Tetragonal LaZnAlGaGe from first principles

This crystal was derived from LaZnAl2Si (I4mm; itself a constructed crystal) by replacing Si by Ge, then making a 1 + 1 superlattice of Al and Ga (001) planes (on the ordered crystal's own axes).

Method
The geometry is from r2SCAN (VASP, 500 eV cutoff) under symmetry constraints. Single-point runs followed with LDA (GPAW). Values from PBEsol (VASP) and the machine-learned potential PET-OMat-S follow a separate relaxation.

Computing times, on virtual CPUs of a shared Intel Xeon server
Method | k-points | One run
r2SCAN (VASP) | 8×8×3 | not given
PBEsol (VASP) | 8×8×3 | not given
LDA (GPAW) | 8×8×3 | 16 min on 2 CPUs
MS1 (VASP) | 8×8×3 | not given
revTPSS (VASP) | 8×8×3 | not given
PET-OMat-S | n/a | under 1 s on 1 CPU
One run is the wall time to compute the 10-atom cell from scratch, at fixed geometry with those k-points, plus any analysis of its bands, orbitals and charges, which differs between methods.

The density of states is a broadened average over interpolated bands, and can be 20% or more from the value at the Fermi level itself.

Structure
{"space_group": "P4mm (No. 99)", "abc_angstrom": [4.343, 4.343, 10.597], "angles": [90, 90, 90], "sites": [["Ga", "2c", 0, 0.5, 0.2529], ["Al", "2c", 0, 0.5, 0.7515], ["Ge", "1a", 0, 0, 0.3954], ["Ge", "1b", 0.5, 0.5, 0.8972], ["Zn", "1b", 0.5, 0.5, 0.1324], ["Zn", "1a", 0, 0, 0.6293], ["La", "1a", 0, 0, 0.0043], ["La", "1b", 0.5, 0.5, 0.4974]]}

Stability
At 0 K, PET-OMat-S finds no imaginary vibration in a supercell of 40 atoms.

Properties
Property | r2SCAN | PBEsol | PET-OMat-S | LDA
Formation energy (eV/atom) | −0.498 | −0.480 | −0.453 | n/a
Volume per atom (Å³) | 19.99 | 19.54 | 20.40 | n/a
Bulk modulus (GPa) | n/a | n/a | 67 | n/a
Density of states within 0.4 eV of E_F (states/eV per atom) | 0.42 | 0.45 | n/a | 0.46

It has no band gap in r2SCAN. r2SCAN in the program GPAW has no result, as it didn't converge within the allowed steps.